Relaxed surfaces of HgAl2SnP4 (I-4)

Miller indices refer to the conventional cell with roughly a = 5.7 Å, c = 11.3 Å. A slab's termination, or an adsorbate's site, needn't be the most stable one. Unless it was free, the lattice is the bulk crystal's, which may come from another functional.

A (211) slab (10 Al, 5 Hg, 20 P and 5 Sn atoms), relaxed in r2SCAN with the first 15 atoms held:
40
Lattice="6.936 0 0 -0.0016 10.5956 0 0 0 26.3793" pbc="T T F"
P 5.831 3.001 11.026
Al -0.002 9.082 11.466
P 4.687 9.72 11.824
Sn 5.779 5.298 12.084
P 3.415 6.08 12.524
Hg 4.623 1.513 12.702
P 2.247 2.389 12.962
Al 3.466 8.325 13.32
P 1.206 9.056 13.497
Al 2.311 4.541 13.938
P 0.063 5.179 14.296
Sn 1.155 0.757 14.556
P 5.727 1.539 14.996
Hg -0.002 7.568 15.174
P 4.558 8.443 15.434
Sn 1.287 4.709 7.265
P 5.645 4.63 7.465
P 4.36 0.968 7.782
P 3.373 7.669 8.282
Hg 6.569 0.377 8.425
Al 5.3 6.503 8.738
Al 4.63 3.079 8.932
P 2.355 3.619 9.339
Sn 3.586 9.836 9.508
Hg 2.414 6.106 10.112
P 1.255 0.034 10.161
P 6.88 6.931 10.475
Al 1.161 2.335 10.869
Al 5.826 3.767 15.891
P 3.555 4.496 16.011
Al 4.615 10.53 16.498
P 2.32 0.713 16.842
Sn 3.698 6.815 17.038
Hg 1.82 3.293 17.372
P 1.36 7.491 17.472
Al 0.824 9.696 17.689
P 6.503 3.861 18.17
Al 6.645 6.154 18.291
P 5.623 9.807 18.58
P 5.027 7.686 19.062

A (100) slab (8 Al, 4 Hg, 16 P and 4 Sn atoms), relaxed in r2SCAN:
32
Lattice="5.6639 0 0 0 11.3258 0 0 0 25.5768" pbc="T T F"
P 4.936 10.51 7.172
P 0.924 0.725 7.282
Al 2.903 11.213 8.468
Hg 2.087 6.535 8.591
Sn 0.183 8.56 8.602
Al 0.288 2.21 8.956
P 1.271 4.19 9.829
P 4.015 1.419 9.881
P 4.244 7.096 9.995
P 1.725 9.908 10.058
Hg 0.029 0.023 11.314
Al 5.604 5.605 11.265
Sn 2.759 2.9 11.442
Al 2.915 8.447 11.427
P 1.394 7.039 12.587
P 4.35 4.282 12.774
P 4.146 9.945 12.803
P 1.438 1.376 12.99
Al 5.581 2.784 14.15
Sn 0.073 8.562 14.134
Hg 2.803 5.686 14.263
Al 2.892 11.267 14.311
P 1.107 4.245 15.519
P 4.251 1.434 15.581
P 4.481 7.082 15.696
P 1.561 9.853 15.748
Al 2.544 7.873 16.621
Hg 0.745 0.872 16.985
Sn 2.649 2.897 16.974
Al 5.593 5.551 17.109
P 1.908 6.388 18.294
P 3.559 4.847 18.405

A (110) slab (6 Al, 3 Hg, 12 P and 3 Sn atoms), relaxed in r2SCAN with the first 8 atoms held:
24
Lattice="6.936 0 0 -2.3109 6.5397 0 0 0 24.4941" pbc="T T F"
P 0.065 2.544 11.145
Hg 0 0 11.235
Al 2.313 3.27 11.235
P 2.249 5.631 11.325
P 3.416 2.379 13.126
Al 3.468 0 13.237
Sn -1.155 3.27 13.237
P -1.103 5.796 13.349
P -0.246 2.439 7.13
P 2.297 5.891 7.062
Hg 1.938 3.473 7.631
Al 6.619 0.251 7.744
Al -1.134 3.221 9.131
P -1.171 5.617 9.136
Sn 3.486 0.017 9.172
P 3.543 2.521 9.379
P 2.395 5.75 15.152
Hg 2.401 3.176 15.331
Al -2.294 6.526 15.284
P -0.052 2.365 15.356
Sn 3.223 0.275 16.842
Al 5.43 3.453 16.805
P -1.319 5.755 17.346
P 3.46 2.573 17.708

A (102) slab (12 Al, 6 Hg, 24 P and 6 Sn atoms), relaxed in r2SCAN with the first 16 atoms held:
48
Lattice="5.6639 0 0 0 16.0185 0 0 0 24.4932" pbc="T T F"
P 4.232 14.116 11.145
Al 0 -0.001 11.246
P 4.391 2.013 11.235
Al 0 4.004 11.246
Sn 0 8.009 11.246
Hg 0 12.013 11.246
P 4.263 5.905 11.346
P 4.105 10 11.257
P 1.401 4.104 13.147
Hg 2.832 2.001 13.248
Al 2.832 6.006 13.248
P 1.559 8.019 13.237
Al 2.832 10.011 13.248
Sn 2.832 14.015 13.248
P 1.431 11.912 13.349
P 1.273 16.007 13.259
P 4.371 6.037 6.816
P 4.014 2.21 7.002
P 4.045 13.952 7.114
P 4.099 9.881 7.229
Hg 5.256 0.114 7.603
Al 5.246 4.084 7.67
Al 5.305 7.922 7.689
Sn 5.311 11.973 7.816
Hg 3.023 5.984 9.021
Sn 2.828 2.017 9.2
P 1.432 8.045 9.169
Al 2.826 9.957 9.232
Al 2.883 14.055 9.176
P 1.315 4.053 9.275
P 1.647 12.012 9.26
P 1.438 15.927 9.324
P 4.274 10.067 15.134
Sn 5.644 4 15.249
P 4.161 6.049 15.23
P 4.297 1.893 15.338
Al 5.658 12.033 15.298
P 4.381 14.028 15.267
Al 0.071 16.001 15.349
Hg 0.143 8.018 15.416
Al 2.438 1.987 16.726
Al 2.477 5.991 16.811
Sn 2.407 9.966 16.814
Hg 2.39 14.013 16.874
P 1.383 4.014 17.341
P 1.231 0.152 17.368
P 1.055 11.919 17.417
P 1.458 7.872 17.704
